Relaxed surfaces of PdSe (P42/m)

Miller indices refer to the conventional cell with roughly a = 6.8 Å, c = 7.0 Å. A slab's termination, or an adsorbate's site, needn't be the most stable one. Unless it was free, the lattice is the bulk crystal's, which may come from another functional.

A (100) slab (16 Pd and 16 Se atoms), relaxed in RPBE with the first 19 atoms held:
32
Lattice="6.9146 0 0 0 7.0641 0 0 0 27.7717" pbc="T T F"
Se 2.127 1.607 10.265
Se 2.127 5.457 10.265
Pd 3.673 3.532 10.718
Se 5.579 1.925 11.056
Se 5.579 5.139 11.056
Pd 1.789 0 12.171
Pd 0 3.532 12.387
Pd 5.125 0 12.602
Se 1.335 1.925 13.717
Se 1.335 5.139 13.717
Pd 3.241 3.532 14.055
Se 4.788 1.607 14.508
Se 4.788 5.457 14.508
Pd 3.457 0 15.844
Pd 0 1.766 15.844
Pd 0 5.298 15.844
Se 2.127 1.607 17.179
Se 2.127 5.457 17.179
Pd 3.673 3.532 17.633
Se 4.929 1.532 7.532
Se 4.929 5.532 7.532
Pd 3.64 3.532 7.944
Pd 3.366 0 8.763
Pd 6.862 1.558 9.028
Pd 6.862 5.506 9.028
Se 5.524 1.886 17.939
Se 5.524 5.178 17.939
Pd 1.726 0 19.058
Pd 6.725 3.532 19.348
Pd 5.966 0 19.563
Se 0.635 1.607 20.65
Se 0.635 5.457 20.65

A (100) slab (16 Pd and 16 Se atoms), relaxed in RPBE with the first 24 atoms held:
32
Lattice="6.9146 0 0 0 7.0641 0 0 0 27.7717" pbc="T T F"
Se 4.929 1.532 6.282
Se 4.929 5.532 6.282
Pd 3.64 3.532 6.694
Pd 3.366 0 7.513
Pd 6.862 1.558 7.778
Pd 6.862 5.506 7.778
Se 2.127 1.607 9.015
Se 2.127 5.457 9.015
Pd 3.673 3.532 9.468
Se 5.579 1.925 9.806
Se 5.579 5.139 9.806
Pd 1.789 0 10.921
Pd 0 3.532 11.137
Pd 5.125 0 11.352
Se 1.335 1.925 12.467
Se 1.335 5.139 12.467
Pd 3.241 3.532 12.805
Se 4.788 1.607 13.258
Se 4.788 5.457 13.258
Pd 3.457 0 14.594
Pd 0 1.766 14.594
Pd 0 5.298 14.594
Se 2.127 1.607 15.929
Se 2.127 5.457 15.929
Pd 3.65 3.532 16.295
Se 5.511 1.891 16.669
Se 5.511 5.174 16.669
Pd 1.725 0 17.812
Pd 6.711 3.532 18.085
Pd 5.955 0 18.292
Se 0.615 1.604 19.39
Se 0.615 5.46 19.39

A (100) slab with CO added as an adsorbate (1 C, 1 O, 16 Pd and 16 Se atoms), relaxed in RPBE with the first 24 atoms held:
34
Lattice="6.9146 0 0 0 7.0641 0 0 0 27.7717" pbc="T T F"
Se 0.635 1.607 5.872
Se 0.635 5.457 5.872
Pd 5.966 0 6.958
Pd 6.725 3.532 7.174
Pd 1.726 0 7.464
Se 5.524 1.886 8.583
Se 5.524 5.178 8.583
Pd 3.673 3.532 8.889
Se 2.127 1.607 9.342
Se 2.127 5.457 9.342
Pd 3.457 0 10.678
Pd 0 1.766 10.678
Pd 0 5.298 10.678
Se 4.788 1.607 12.013
Se 4.788 5.457 12.013
Pd 3.241 3.532 12.467
Se 1.335 1.925 12.805
Se 1.335 5.139 12.805
Pd 5.125 0 13.919
Pd 0 3.532 14.135
Pd 1.789 0 14.351
Se 5.579 1.925 15.466
Se 5.579 5.139 15.466
Pd 3.673 3.532 15.803
Se 2.077 1.617 16.325
Se 2.176 5.489 16.352
Pd 6.888 5.527 17.517
Pd 6.765 1.919 17.676
Pd 3.433 0.097 17.81
Pd 3.521 4.172 18.427
Se 4.553 2.033 19.01
Se 5.086 5.849 19.107
C 0.663 2.032 19.424
O 1.032 2.084 20.511

A (100) slab with CO added as an adsorbate (1 C, 1 O, 16 Pd and 16 Se atoms), relaxed in RPBE with the first 24 atoms held:
34
Lattice="6.9146 0 0 0 7.0641 0 0 0 27.7717" pbc="T T F"
Se 0.635 1.607 5.872
Se 0.635 5.457 5.872
Pd 5.966 0 6.958
Pd 6.725 3.532 7.174
Pd 1.726 0 7.464
Se 5.524 1.886 8.583
Se 5.524 5.178 8.583
Pd 3.673 3.532 8.889
Se 2.127 1.607 9.342
Se 2.127 5.457 9.342
Pd 3.457 0 10.678
Pd 0 1.766 10.678
Pd 0 5.298 10.678
Se 4.788 1.607 12.013
Se 4.788 5.457 12.013
Pd 3.241 3.532 12.467
Se 1.335 1.925 12.805
Se 1.335 5.139 12.805
Pd 5.125 0 13.919
Pd 0 3.532 14.135
Pd 1.789 0 14.351
Se 5.579 1.925 15.466
Se 5.579 5.139 15.466
Pd 3.673 3.532 15.803
Se 2.118 1.61 16.297
Se 2.178 5.517 16.287
Pd 0 5.779 17.483
Pd 3.401 0.072 17.738
Pd 0.049 1.478 17.77
Pd 5.444 3.609 18.17
C 0.385 3.082 18.955
Se 5.005 5.823 19.109
Se 4.801 1.477 19.221
O 1.12 3.475 19.774

A (100) slab (16 Pd and 16 Se atoms), relaxed in RPBE with the first 24 atoms held:
32
Lattice="6.9146 0 0 0 7.0641 0 0 0 27.7717" pbc="T T F"
Se 0.635 1.607 5.872
Se 0.635 5.457 5.872
Pd 5.966 0 6.958
Pd 6.725 3.532 7.174
Pd 1.726 0 7.464
Se 5.524 1.886 8.583
Se 5.524 5.178 8.583
Pd 3.673 3.532 8.889
Se 2.127 1.607 9.342
Se 2.127 5.457 9.342
Pd 3.457 0 10.678
Pd 0 1.766 10.678
Pd 0 5.298 10.678
Se 4.788 1.607 12.013
Se 4.788 5.457 12.013
Pd 3.241 3.532 12.467
Se 1.335 1.925 12.805
Se 1.335 5.139 12.805
Pd 5.125 0 13.919
Pd 0 3.532 14.135
Pd 1.789 0 14.351
Se 5.579 1.925 15.466
Se 5.579 5.139 15.466
Pd 3.673 3.532 15.803
Se 2.123 1.585 16.315
Se 2.123 5.478 16.314
Pd 6.84 1.562 17.514
Pd 6.841 5.502 17.514
Pd 3.368 7.063 17.813
Pd 3.614 3.532 18.582
Se 4.923 1.55 19.019
Se 4.924 5.514 19.019
